Relaxed structures: F-43m GaP(110) on Fd-3m ZnAl2O4(110)

2 cells of GaP(110) on 1 of ZnAl2O4(110), with [001] along [1-10]; the film is strained by +4.9% and +4.9% in the plane and −2.0% along its normal. The learned potential PET-MAD placed the film on the substrate, for up to three pairs of terminations. DFT then relaxed up to 6 Å on each side of the interface, with the rest of the substrate held and the rest of the film rigid, and the same atoms of each slab alone.

The strained slab of F-43m GaP(110) alone (20 Ga and 20 P atoms), relaxed in r2SCAN+rVV10:
40
Lattice="5.7 0 0 0 8.0611 0 0 0 30.24" pbc="T T F"
P 0.55 3.221 6.525
P 0.549 7.251 6.525
Ga 1.651 1.205 7.106
Ga 1.652 5.236 7.105
P 3.517 1.206 8.523
Ga 4.885 3.221 8.472
P 3.518 5.237 8.523
Ga 4.885 7.252 8.471
Ga 2.022 1.206 10.428
P 0.626 3.222 10.407
Ga 2.023 5.237 10.428
P 0.626 7.252 10.407
P 3.494 1.206 12.299
Ga 4.88 3.221 12.299
P 3.494 5.237 12.299
Ga 4.88 7.252 12.299
Ga 2.03 1.206 14.181
P 0.644 3.221 14.181
Ga 2.03 5.237 14.181
P 0.644 7.252 14.181
P 3.494 1.206 16.063
Ga 4.88 3.221 16.063
P 3.494 5.237 16.063
Ga 4.88 7.252 16.063
Ga 2.03 1.206 17.946
P 0.644 3.221 17.945
Ga 2.03 5.237 17.946
P 0.644 7.252 17.945
P 3.472 1.207 19.833
Ga 4.87 3.222 19.81
P 3.472 5.238 19.833
Ga 4.87 7.253 19.81
P 0.656 3.22 21.714
P 0.656 7.251 21.714
Ga 2.028 1.205 21.764
Ga 2.028 5.236 21.764
Ga 4.501 3.218 23.152
Ga 4.501 7.248 23.152
P 3.385 1.201 23.719
P 3.385 5.232 23.719
